Relaxed structures from a DFT study of P on C's site at the antiphase boundary on (110) in SiC (F-43m)

They can include metastable forms and reference structures, such as a clean host or a free molecule. Learned potentials proposed many of the starting structures, and made any amorphous part.

A guest at one site (C175PSi176, charge +1), relaxed in r2SCAN:
352
Lattice="6.1609 -8.7129 0 6.1609 8.7129 0 0 0 34.0665" pbc="T T T"
Si 4.612 -6.332 0.647
Si 7.713 -6.332 0.647
C 6.162 -5.242 0.62
Si 4.609 -1.954 0.627
Si 7.715 -1.954 0.627
C 3.079 -0.884 0.648
C 9.246 -0.884 0.648
Si 1.539 -1.977 0.654
Si 10.785 -1.977 0.654
C 6.162 -0.882 0.66
Si 4.626 2.38 0.658
Si 7.699 2.38 0.658
C 3.084 3.472 0.669
C 6.162 3.473 0.673
C 9.241 3.472 0.669
C 6.162 7.828 0.668
Si 6.162 -4.009 2.01
Si 6.162 -8.524 2.214
Si 3.071 -4.151 2.204
Si 9.253 -4.151 2.204
C 4.597 -3.027 2.173
C 7.727 -3.027 2.173
Si 3.104 0.176 2.194
Si 6.162 0.2 2.209
Si 9.221 0.176 2.194
C 1.566 1.257 2.173
C 4.626 1.29 2.199
C 7.698 1.29 2.199
C 10.759 1.257 2.173
Si 6.162 4.563 2.213
C 4.623 5.654 2.2
C 7.701 5.654 2.2
Si 1.543 -1.977 3.738
Si 4.624 -1.967 3.738
Si 7.699 -1.967 3.737
Si 10.781 -1.977 3.738
Si 1.748 2.233 3.734
Si 10.576 2.233 3.734
Si 4.654 2.375 3.738
Si 7.67 2.375 3.738
P 6.162 -5.237 3.791
C 3.084 -0.89 3.773
C 6.162 -0.887 3.773
C 9.24 -0.89 3.773
C 3.129 3.471 3.774
C 6.162 3.474 3.775
C 9.195 3.471 3.774
C 6.162 7.825 3.774
Si 6.162 -8.521 5.335
Si 3.071 -4.148 5.344
Si 9.253 -4.148 5.343
C 4.597 -3.029 5.281
C 7.726 -3.03 5.281
Si 6.162 0.205 5.337
C 1.566 1.254 5.286
C 4.625 1.287 5.258
C 7.698 1.287 5.258
C 10.757 1.254 5.286
Si 6.162 4.567 5.335
C 4.622 5.651 5.257
C 7.701 5.651 5.257
Si 3.103 0.179 5.355
Si 9.22 0.179 5.355
Si 6.162 -3.997 5.562
Si 4.613 -6.338 6.799
Si 7.709 -6.338 6.799
Si 1.538 -1.988 6.794
Si 4.61 -1.966 6.821
Si 7.712 -1.966 6.82
Si 10.785 -1.988 6.794
Si 4.625 2.37 6.789
Si 7.698 2.37 6.789
C 3.079 -0.892 6.94
C 6.161 -0.885 6.922
C 9.243 -0.893 6.94
C 3.084 3.468 6.916
C 6.161 3.468 6.913
C 9.238 3.468 6.916
C 6.161 7.823 6.918
C 6.161 -5.231 6.981
C 3.077 -0.193 8.414
C 6.161 -0.197 8.408
C 9.245 -0.193 8.413
C 3.08 4.156 8.404
C 6.161 4.153 8.402
C 9.242 4.156 8.404
C 6.161 8.512 8.403
C 6.161 -4.563 8.457
Si 1.536 0.894 8.547
Si 4.62 0.896 8.543
Si 7.701 0.896 8.543
Si 10.786 0.894 8.547
Si 4.622 5.246 8.54
Si 7.699 5.246 8.54
Si 4.622 -3.467 8.56
Si 7.7 -3.467 8.56
Si 6.16 -5.662 10.018
Si 3.077 -1.297 9.997
Si 6.16 -1.297 9.995
Si 9.243 -1.297 9.997
Si 3.08 3.055 9.993
Si 6.16 3.056 9.99
Si 9.241 3.055 9.993
Si 6.16 7.411 9.991
C 4.618 -2.377 10.067
C 7.703 -2.377 10.067
C 1.54 1.973 10.066
C 4.62 1.976 10.06
C 7.701 1.976 10.06
C 10.781 1.973 10.065
C 4.62 6.33 10.057
C 7.701 6.33 10.057
C 6.16 -4.558 11.549
C 3.079 -0.203 11.541
C 6.16 -0.202 11.538
C 9.241 -0.203 11.541
C 3.079 4.153 11.536
C 6.16 4.153 11.535
C 9.241 4.153 11.536
C 6.16 8.508 11.536
Si 4.619 -3.472 11.584
Si 7.701 -3.472 11.584
Si 1.54 0.881 11.582
Si 4.619 0.884 11.579
Si 7.701 0.884 11.579
Si 10.78 0.881 11.582
Si 4.62 5.239 11.577
Si 7.7 5.239 11.577
Si 6.16 -5.653 13.101
C 4.619 -2.383 13.108
C 7.7 -2.383 13.108
Si 3.079 -1.297 13.095
Si 6.16 -1.296 13.095
Si 9.24 -1.297 13.095
C 1.539 1.972 13.106
C 4.619 1.973 13.104
C 7.7 1.973 13.104
C 10.781 1.972 13.106
Si 3.079 3.059 13.093
Si 6.16 3.06 13.092
Si 9.24 3.059 13.093
C 4.619 6.328 13.104
C 7.7 6.328 13.104
Si 6.16 7.415 13.093
C 6.159 -4.561 14.635
Si 4.619 -3.473 14.644
Si 7.7 -3.473 14.644
C 3.079 -0.205 14.632
C 6.159 -0.205 14.631
C 9.24 -0.205 14.632
Si 1.539 0.883 14.642
Si 4.619 0.884 14.641
Si 7.7 0.884 14.641
Si 10.78 0.883 14.642
C 3.079 4.151 14.63
C 6.159 4.151 14.63
C 9.24 4.151 14.63
Si 4.619 5.24 14.641
Si 7.7 5.24 14.641
C 6.16 8.507 14.63
Si 6.159 -5.653 16.179
C 4.619 -2.384 16.174
C 7.7 -2.384 16.174
Si 3.079 -1.296 16.177
Si 6.159 -1.296 16.177
Si 9.24 -1.296 16.177
C 1.539 1.972 16.174
C 4.619 1.972 16.173
C 7.7 1.972 16.173
C 10.78 1.972 16.174
Si 3.079 3.06 16.176
Si 6.159 3.06 16.175
Si 9.24 3.06 16.176
C 4.619 6.328 16.172
C 7.7 6.328 16.172
Si 6.159 7.416 16.176
C 6.159 -4.562 17.717
Si 4.619 -3.473 17.711
Si 7.7 -3.473 17.711
C 3.079 -0.205 17.716
C 6.159 -0.205 17.715
C 9.24 -0.205 17.716
Si 1.539 0.883 17.711
Si 4.619 0.883 17.71
Si 7.7 0.883 17.71
Si 10.78 0.883 17.711
C 3.079 4.151 17.715
C 6.159 4.151 17.715
C 9.24 4.151 17.715
Si 4.619 5.24 17.71
Si 7.7 5.24 17.71
C 6.159 8.507 17.715
C 4.619 -2.384 19.241
C 7.7 -2.384 19.241
C 1.539 1.972 19.241
C 4.619 1.972 19.241
C 7.7 1.972 19.241
C 10.78 1.972 19.241
C 4.619 6.328 19.241
C 7.7 6.328 19.241
Si 6.159 -5.654 19.259
Si 3.079 -1.297 19.259
Si 6.159 -1.297 19.259
Si 9.24 -1.297 19.259
Si 3.079 3.059 19.259
Si 6.159 3.059 19.258
Si 9.24 3.059 19.259
Si 6.159 7.415 19.258
C 6.16 -4.56 20.808
Si 4.619 -3.474 20.772
Si 7.7 -3.474 20.772
C 3.079 -0.204 20.808
C 6.16 -0.203 20.808
C 9.24 -0.204 20.808
Si 1.539 0.882 20.772
Si 4.619 0.883 20.772
Si 7.7 0.883 20.772
Si 10.78 0.882 20.772
C 3.079 4.153 20.808
C 6.16 4.153 20.808
C 9.24 4.153 20.808
Si 4.619 5.239 20.772
Si 7.7 5.239 20.772
C 6.16 8.509 20.808
C 4.62 -2.381 22.284
C 7.7 -2.381 22.284
C 1.539 1.975 22.284
C 4.62 1.975 22.284
C 7.7 1.975 22.284
C 10.781 1.975 22.284
C 4.62 6.331 22.284
C 7.7 6.331 22.284
Si 6.16 -5.657 22.357
Si 3.079 -1.301 22.357
Si 6.16 -1.3 22.357
Si 9.24 -1.301 22.357
Si 3.079 3.056 22.357
Si 6.16 3.056 22.357
Si 9.24 3.056 22.357
Si 6.16 7.412 22.357
Si 4.62 -3.464 23.804
Si 7.7 -3.464 23.804
Si 1.539 0.892 23.804
Si 4.62 0.893 23.805
Si 7.7 0.893 23.805
Si 10.781 0.892 23.804
Si 4.62 5.249 23.805
Si 7.7 5.249 23.805
C 6.16 -4.557 23.935
C 3.08 -0.2 23.936
C 6.16 -0.2 23.936
C 9.241 -0.2 23.936
C 3.08 4.156 23.937
C 6.16 4.156 23.937
C 9.241 4.156 23.937
C 6.16 8.513 23.937
C 6.161 -5.244 25.419
C 3.08 -0.887 25.421
C 6.161 -0.887 25.421
C 9.241 -0.887 25.421
C 3.08 3.469 25.421
C 6.161 3.469 25.422
C 9.241 3.469 25.421
C 6.161 7.825 25.422
Si 4.62 -6.337 25.548
Si 7.701 -6.337 25.548
Si 1.54 -1.981 25.549
Si 4.62 -1.981 25.547
Si 7.701 -1.981 25.547
Si 10.781 -1.981 25.549
Si 4.62 2.376 25.549
Si 7.701 2.376 25.549
Si 6.161 -8.501 26.996
Si 3.081 -4.144 26.995
Si 6.161 -4.144 26.991
Si 9.241 -4.144 26.995
Si 3.081 0.213 26.995
Si 6.161 0.213 26.995
Si 9.241 0.213 26.995
Si 6.161 4.569 26.997
C 4.621 -3.063 27.072
C 7.701 -3.063 27.072
C 1.54 1.293 27.073
C 4.621 1.294 27.075
C 7.701 1.294 27.075
C 10.782 1.293 27.073
C 4.621 5.65 27.075
C 7.701 5.65 27.075
C 6.161 -5.241 28.543
C 3.081 -0.884 28.549
C 6.161 -0.884 28.549
C 9.242 -0.884 28.549
Si 4.621 -6.327 28.579
Si 7.702 -6.327 28.579
Si 1.541 -1.971 28.582
Si 4.621 -1.97 28.578
Si 7.702 -1.97 28.578
Si 10.782 -1.971 28.582
Si 4.621 2.386 28.582
Si 7.702 2.386 28.582
C 3.081 3.472 28.551
C 6.161 3.472 28.552
C 9.242 3.472 28.551
C 6.161 7.828 28.551
Si 6.162 -8.505 30.096
Si 3.081 -4.147 30.095
Si 6.162 -4.146 30.082
Si 9.242 -4.147 30.095
C 4.621 -3.06 30.114
C 7.702 -3.06 30.114
Si 3.081 0.209 30.093
Si 6.162 0.21 30.094
Si 9.242 0.209 30.093
C 1.541 1.295 30.116
C 4.621 1.296 30.119
C 7.702 1.296 30.119
C 10.782 1.295 30.116
Si 6.162 4.565 30.098
C 4.622 5.653 30.12
C 7.702 5.653 30.12
Si 4.621 -6.329 31.639
Si 7.703 -6.329 31.639
C 6.162 -5.242 31.622
Si 1.541 -1.973 31.647
Si 4.621 -1.969 31.638
Si 7.703 -1.969 31.638
Si 10.783 -1.973 31.647
C 3.08 -0.882 31.642
C 6.162 -0.882 31.643
C 9.244 -0.882 31.642
Si 4.622 2.385 31.646
Si 7.702 2.385 31.646
C 3.081 3.473 31.644
C 6.162 3.473 31.647
C 9.243 3.473 31.644
C 6.162 7.83 31.647
Si 6.162 -4.149 33.139
Si 6.162 -8.506 33.183
Si 3.08 -4.15 33.18
Si 9.244 -4.15 33.18
C 4.622 -3.062 33.179
C 7.702 -3.062 33.179
Si 3.079 0.212 33.174
Si 6.162 0.211 33.178
Si 9.245 0.212 33.174
C 1.539 1.298 33.185
C 4.621 1.298 33.189
C 7.703 1.298 33.189
C 10.785 1.298 33.185
Si 6.162 4.561 33.185
C 4.623 5.65 33.19
C 7.702 5.65 33.19

A guest at one site (C175PSi176, charge +1), relaxed in r2SCAN:
352
Lattice="6.1609 -8.7129 0 6.1609 8.7129 0 0 0 34.0665" pbc="T T T"
Si 7.701 -6.186 0.451
C 6.136 -5.206 0.645
Si 4.642 -2.004 0.645
Si 10.761 -2.004 0.645
C 3.105 -0.921 0.649
C 3.106 3.507 0.645
C 6.137 7.792 0.649
Si 4.61 -6.333 0.654
Si 1.54 -1.991 0.665
Si 7.701 -1.981 0.66
C 6.165 -0.89 0.673
C 9.237 -0.89 0.673
Si 4.631 2.38 0.654
Si 7.701 2.382 0.663
C 6.162 3.474 0.673
C 9.24 3.474 0.673
Si 3.082 -4.155 2.222
Si 6.164 -4.144 2.222
Si 9.239 -4.144 2.222
C 4.624 -3.067 2.206
C 7.701 -3.064 2.206
Si 3.287 0.056 2.225
Si 12.116 0.056 2.225
Si 6.194 0.199 2.222
Si 9.209 0.199 2.222
P 1.54 1.296 2.204
C 4.668 1.295 2.206
C 7.701 1.299 2.206
C 10.734 1.295 2.206
Si 6.16 4.558 2.222
C 4.618 5.646 2.206
C 7.701 5.648 2.206
Si 1.54 -1.99 3.746
Si 7.701 2.383 3.747
Si 4.61 -6.331 3.756
C 6.135 -5.207 3.81
Si 4.643 -2.003 3.766
Si 7.701 -1.98 3.752
Si 10.76 -2.004 3.766
C 3.105 -0.923 3.806
C 6.165 -0.892 3.781
C 9.237 -0.892 3.781
Si 4.631 2.382 3.756
C 3.107 3.506 3.81
C 6.162 3.473 3.78
C 9.24 3.473 3.78
C 6.137 7.79 3.806
Si 7.701 -6.184 3.956
Si 3.078 -4.149 5.344
C 4.617 -3.065 5.283
C 7.701 -3.063 5.27
Si 6.165 0.208 5.34
Si 9.238 0.208 5.34
C 1.54 1.291 5.315
C 4.623 1.292 5.262
C 7.701 1.292 5.258
C 10.78 1.292 5.262
Si 6.163 4.564 5.344
C 4.624 5.648 5.283
C 7.701 5.648 5.263
Si 6.151 -8.504 5.352
Si 6.148 -4.125 5.373
Si 9.255 -4.125 5.373
Si 3.091 0.209 5.352
Si 4.618 -6.34 6.797
Si 7.701 -6.336 6.844
Si 1.54 -1.983 6.795
Si 4.619 -1.977 6.804
Si 7.701 -1.978 6.799
Si 10.784 -1.977 6.804
Si 4.623 2.373 6.797
Si 7.701 2.371 6.792
C 6.16 -5.243 6.931
C 3.079 -0.886 6.923
C 6.16 -0.886 6.919
C 9.242 -0.886 6.919
C 3.082 3.469 6.931
C 6.162 3.467 6.918
C 9.24 3.467 6.918
C 6.162 7.827 6.923
C 6.16 -4.554 8.414
C 3.08 -0.199 8.409
C 6.161 -0.199 8.405
C 9.242 -0.199 8.405
C 3.081 4.159 8.414
C 6.161 4.156 8.403
C 9.241 4.156 8.403
C 6.161 8.513 8.409
Si 4.619 -3.463 8.546
Si 7.701 -3.461 8.546
Si 4.621 0.892 8.543
Si 7.701 0.893 8.54
Si 10.781 0.892 8.543
Si 4.622 5.25 8.546
Si 7.701 5.248 8.54
Si 1.54 0.887 8.564
Si 6.16 -5.656 9.997
Si 3.08 -1.301 9.993
Si 6.161 -1.299 9.991
Si 9.242 -1.299 9.991
Si 3.081 3.057 9.997
Si 6.161 3.056 9.99
Si 9.241 3.056 9.99
Si 6.161 7.412 9.993
C 4.62 -2.381 10.062
C 7.701 -2.379 10.062
C 1.54 1.976 10.072
C 4.621 1.975 10.059
C 7.701 1.975 10.058
C 10.782 1.975 10.059
C 4.621 6.332 10.062
C 7.701 6.331 10.058
C 6.161 -4.558 11.539
C 3.08 -0.203 11.537
C 6.161 -0.202 11.535
C 9.242 -0.202 11.535
C 3.081 4.155 11.539
C 6.161 4.153 11.535
C 9.241 4.153 11.535
C 6.161 8.51 11.537
Si 4.62 -3.473 11.578
Si 7.701 -3.472 11.578
Si 1.54 0.883 11.584
Si 4.621 0.883 11.577
Si 7.701 0.884 11.575
Si 10.782 0.883 11.577
Si 4.621 5.24 11.578
Si 7.701 5.239 11.576
Si 6.161 -5.653 13.093
C 4.621 -2.383 13.104
C 7.701 -2.383 13.104
Si 3.081 -1.297 13.092
Si 6.161 -1.296 13.091
Si 9.241 -1.296 13.091
C 1.54 1.973 13.108
C 4.62 1.973 13.103
C 7.701 1.973 13.102
C 10.782 1.973 13.103
Si 3.08 3.06 13.093
Si 6.161 3.06 13.09
Si 9.241 3.06 13.09
C 4.621 6.33 13.104
C 7.701 6.329 13.103
Si 6.161 7.416 13.092
C 6.161 -4.56 14.63
Si 4.621 -3.472 14.639
Si 7.701 -3.472 14.639
C 3.08 -0.205 14.629
C 6.161 -0.204 14.629
C 9.241 -0.204 14.629
Si 1.54 0.884 14.641
Si 4.621 0.884 14.639
Si 7.701 0.884 14.638
Si 10.782 0.884 14.639
C 3.08 4.152 14.63
C 6.161 4.152 14.628
C 9.241 4.152 14.628
Si 4.621 5.241 14.639
Si 7.701 5.24 14.638
C 6.161 8.508 14.629
Si 6.161 -5.652 16.174
C 4.621 -2.383 16.171
C 7.701 -2.383 16.171
Si 3.08 -1.296 16.174
Si 6.161 -1.295 16.173
Si 9.241 -1.295 16.173
C 1.54 1.973 16.173
C 4.621 1.973 16.171
C 7.701 1.973 16.171
C 10.782 1.973 16.171
Si 3.08 3.061 16.174
Si 6.161 3.061 16.173
Si 9.241 3.061 16.173
C 4.621 6.33 16.171
C 7.701 6.329 16.171
Si 6.161 7.417 16.174
C 6.161 -4.561 17.714
Si 4.621 -3.472 17.708
Si 7.701 -3.472 17.708
C 3.08 -0.204 17.714
C 6.161 -0.204 17.713
C 9.241 -0.204 17.713
Si 1.54 0.884 17.708
Si 4.621 0.884 17.708
Si 7.701 0.884 17.707
Si 10.782 0.884 17.708
C 3.08 4.152 17.714
C 6.161 4.152 17.713
C 9.241 4.152 17.713
Si 4.621 5.241 17.708
Si 7.701 5.241 17.707
C 6.161 8.508 17.714
C 4.621 -2.383 19.239
C 7.701 -2.383 19.239
C 1.54 1.973 19.239
C 4.621 1.973 19.239
C 7.701 1.973 19.239
C 10.782 1.973 19.239
C 4.621 6.33 19.239
C 7.701 6.33 19.239
Si 6.161 -5.653 19.256
Si 3.08 -1.296 19.256
Si 6.161 -1.296 19.256
Si 9.241 -1.296 19.256
Si 3.08 3.06 19.256
Si 6.161 3.06 19.256
Si 9.241 3.06 19.256
Si 6.161 7.416 19.256
C 6.161 -4.559 20.806
Si 4.621 -3.473 20.769
Si 7.701 -3.473 20.769
C 3.08 -0.203 20.806
C 6.161 -0.202 20.806
C 9.241 -0.202 20.806
Si 1.54 0.883 20.769
Si 4.621 0.884 20.769
Si 7.701 0.884 20.769
Si 10.782 0.884 20.769
C 3.08 4.154 20.806
C 6.161 4.154 20.806
C 9.241 4.154 20.806
Si 4.621 5.24 20.769
Si 7.701 5.24 20.769
C 6.161 8.51 20.806
C 4.621 -2.38 22.282
C 7.701 -2.38 22.282
C 1.54 1.976 22.28
C 4.621 1.976 22.282
C 7.701 1.976 22.282
C 10.782 1.976 22.282
C 4.621 6.333 22.282
C 7.701 6.332 22.282
Si 6.161 -5.656 22.353
Si 3.08 -1.3 22.354
Si 6.161 -1.299 22.354
Si 9.241 -1.299 22.354
Si 3.08 3.057 22.353
Si 6.161 3.057 22.355
Si 9.241 3.057 22.355
Si 6.161 7.413 22.354
Si 4.621 -3.463 23.801
Si 7.701 -3.463 23.801
Si 1.54 0.893 23.799
Si 4.621 0.893 23.802
Si 7.701 0.893 23.802
Si 10.782 0.893 23.802
Si 4.621 5.25 23.801
Si 7.701 5.249 23.802
C 6.161 -4.555 23.933
C 3.08 -0.199 23.934
C 6.161 -0.199 23.935
C 9.241 -0.199 23.935
C 3.08 4.158 23.933
C 6.161 4.157 23.935
C 9.241 4.157 23.935
C 6.161 8.514 23.934
C 6.161 -5.243 25.417
C 3.081 -0.887 25.418
C 6.161 -0.886 25.42
C 9.241 -0.886 25.42
C 3.081 3.47 25.417
C 6.161 3.469 25.42
C 9.241 3.469 25.42
C 6.161 7.825 25.418
Si 4.621 -6.337 25.545
Si 7.701 -6.336 25.54
Si 1.54 -1.981 25.546
Si 4.621 -1.98 25.545
Si 7.701 -1.98 25.545
Si 10.781 -1.98 25.545
Si 4.621 2.376 25.545
Si 7.701 2.376 25.547
Si 6.161 -8.5 26.991
Si 3.081 -4.144 26.994
Si 6.161 -4.142 26.99
Si 9.242 -4.142 26.99
Si 3.081 0.213 26.991
Si 6.161 0.213 26.994
Si 9.241 0.213 26.994
Si 6.161 4.569 26.994
C 4.621 -3.063 27.071
C 7.701 -3.062 27.072
C 1.54 1.293 27.064
C 4.621 1.294 27.073
C 7.701 1.294 27.074
C 10.782 1.294 27.073
C 7.701 5.65 27.073
C 4.621 5.65 27.071
C 6.161 -5.24 28.544
C 3.081 -0.885 28.546
C 6.161 -0.884 28.55
C 9.242 -0.884 28.55
C 3.081 3.473 28.544
C 6.161 7.828 28.546
Si 4.621 -6.326 28.579
Si 7.701 -6.325 28.564
Si 1.54 -1.972 28.58
Si 4.621 -1.97 28.577
Si 7.701 -1.969 28.578
Si 10.782 -1.97 28.577
Si 4.621 2.386 28.579
Si 7.701 2.386 28.581
C 6.161 3.472 28.551
C 9.241 3.472 28.551
Si 6.161 -8.505 30.088
Si 3.08 -4.148 30.096
Si 6.16 -4.145 30.086
Si 9.242 -4.145 30.086
C 4.62 -3.059 30.115
C 7.701 -3.059 30.116
Si 3.081 0.208 30.087
Si 6.161 0.209 30.095
Si 9.241 0.209 30.095
C 1.54 1.293 30.092
C 4.62 1.296 30.117
C 7.701 1.296 30.12
C 10.782 1.296 30.117
Si 6.162 4.564 30.096
C 4.622 5.654 30.115
C 7.701 5.652 30.119
Si 4.619 -6.33 31.643
Si 7.701 -6.329 31.599
C 6.161 -5.241 31.634
Si 1.54 -1.973 31.646
Si 4.618 -1.968 31.638
Si 7.701 -1.968 31.642
Si 10.784 -1.968 31.638
C 3.078 -0.881 31.641
C 6.16 -0.882 31.646
C 9.242 -0.882 31.646
Si 4.623 2.383 31.643
Si 7.701 2.381 31.649
C 3.08 3.472 31.634
C 6.162 3.471 31.647
C 9.241 3.471 31.647
C 6.163 7.832 31.641
C 1.54 1.293 33.136
Si 6.151 -8.509 33.176
Si 3.078 -4.153 33.184
Si 6.147 -4.13 33.156
Si 9.255 -4.13 33.156
C 4.617 -3.062 33.172
C 7.701 -3.06 33.184
Si 3.091 0.204 33.176
Si 6.165 0.203 33.188
Si 9.238 0.203 33.188
C 4.623 1.294 33.192
C 7.701 1.294 33.195
C 10.78 1.294 33.192
Si 6.163 4.559 33.184
C 4.624 5.651 33.172
C 7.701 5.651 33.191
